Relaxed surfaces of ThPa3V4NbSi3O28 (P1)

Miller indices refer to the conventional cell with roughly a = 9.2 Å, b = 9.1 Å, c = 9.1 Å, alpha = 90.1°, beta = 91.1°, gamma = 90.0°. A slab's termination, or an adsorbate's site, needn't be the most stable one. Unless it was free, the lattice is the bulk crystal's, which may come from another functional.

A (100) slab (1 Nb, 28 O, 3 Pa, 3 Si, 1 Th and 4 V atoms), relaxed in r2SCAN with the first 16 atoms held:
40
Lattice="9.109 0 0 -0.0169 9.1226 0 0 0 25.5016" pbc="T T F"
O 6.562 3.628 9.673
O 8.554 1.854 9.815
O 5.159 6.304 9.797
O 7.12 8.262 9.795
Si 8.123 3.394 10.105
V 5.489 7.953 10.098
O 3.805 3.729 11.074
O 0.852 8.578 11.117
O 8.371 3.782 11.64
O 5.151 8.279 11.736
Si 0.973 8.01 12.621
V 3.697 3.31 12.712
O 0.471 6.508 12.769
O 3.874 1.638 12.904
O 2.502 8.143 13.154
O 2.221 3.774 13.311
O 3.821 0.424 6.655
O 0.777 5.136 6.725
Si 3.57 0.811 8.112
V 1.02 5.419 8.25
O 0.591 7.123 8.549
O 4.039 2.374 8.56
O 2.739 5.063 8.608
O 1.998 0.66 8.692
Pa 4.594 4.239 9.159
O 9.066 4.371 9.186
O 4.46 8.98 9.204
Pa 0.136 9.059 9.254
Th 9.068 4.507 13.539
O 0.053 8.986 13.548
O 4.948 4.131 13.584
Pa 4.411 8.777 13.662
O 6.177 0.45 14.389
O 7.267 5.458 14.543
O 4.806 6.919 14.534
O 8.503 2.621 14.613
Nb 8.075 0.815 14.766
V 5.584 5.335 14.791
O 5.278 4.826 16.254
O 8.448 0.308 16.355

A (100) slab with H added as an adsorbate (1 H, 1 Nb, 28 O, 3 Pa, 3 Si, 1 Th and 4 V atoms, net moment 1 μB), relaxed in r2SCAN with the first 12 atoms held:
41
Lattice="9.109 0 0 -0.0169 9.1226 0 0 0 25.5016" pbc="T T F"
O 8.448 0.308 6.65
O 5.278 4.826 6.751
Nb 8.075 0.815 8.24
V 5.584 5.335 8.215
O 8.503 2.621 8.393
O 7.267 5.458 8.463
O 4.806 6.919 8.472
O 6.177 0.45 8.617
Pa 4.411 8.777 9.344
O 4.948 4.131 9.422
Th 9.068 4.507 9.467
O 0.053 8.986 9.457
O 2.204 3.893 9.4
O 2.506 8.153 9.837
O 3.741 1.673 9.916
V 3.602 3.355 10.135
O 0.513 6.482 10.256
Si 0.966 8.01 10.365
O 5.227 8.337 11.253
O 8.304 3.714 11.37
O 3.609 3.773 11.806
O 0.87 8.571 11.889
Si 8.041 3.448 12.933
V 5.488 8.03 12.969
O 8.453 1.916 13.347
O 6.467 3.703 13.336
O 5.143 6.32 13.364
O 7.17 8.351 13.388
Pa 4.482 4.35 13.689
Pa 0.055 9.085 13.723
O 8.966 4.484 13.804
O 4.309 9.058 13.811
O 2.638 5.163 14.352
O 1.885 0.776 14.481
O 3.948 2.482 14.509
O 0.538 7.19 14.581
Si 3.481 0.935 14.768
V 0.94 5.478 14.776
O 3.845 0.492 16.295
O 0.75 5.109 16.302
H 3.337 0.883 17.007

A (100) slab (1 Nb, 28 O, 3 Pa, 3 Si, 1 Th and 4 V atoms), relaxed in r2SCAN with the first 12 atoms held:
40
Lattice="9.109 0 0 -0.0169 9.1226 0 0 0 25.5016" pbc="T T F"
O 8.448 0.308 6.65
O 5.278 4.826 6.751
Nb 8.075 0.815 8.24
V 5.584 5.335 8.215
O 8.503 2.621 8.393
O 7.267 5.458 8.463
O 4.806 6.919 8.472
O 6.177 0.45 8.617
Pa 4.411 8.777 9.344
O 4.948 4.131 9.422
Th 9.068 4.507 9.467
O 0.053 8.986 9.457
O 2.206 3.806 9.512
O 2.516 8.196 9.893
O 3.85 1.647 10.029
V 3.648 3.343 10.211
O 0.553 6.48 10.219
Si 0.956 8.017 10.383
O 5.351 8.194 11.208
O 8.272 3.717 11.348
O 3.706 3.833 11.848
O 0.794 8.556 11.902
Si 8.071 3.476 12.928
V 5.526 8.029 12.921
O 8.507 1.954 13.354
O 6.51 3.749 13.374
O 5.149 6.397 13.358
O 7.123 8.417 13.385
O 4.417 9.109 13.618
O 9.029 4.537 13.724
Pa 0.147 0.016 13.781
Pa 4.522 4.326 13.795
O 2.001 0.74 14.301
O 4.006 2.457 14.416
O 2.682 5.142 14.39
O 0.572 7.224 14.558
Si 3.588 0.876 14.82
V 0.968 5.503 14.76
O 3.939 0.397 16.228
O 0.701 5.119 16.259
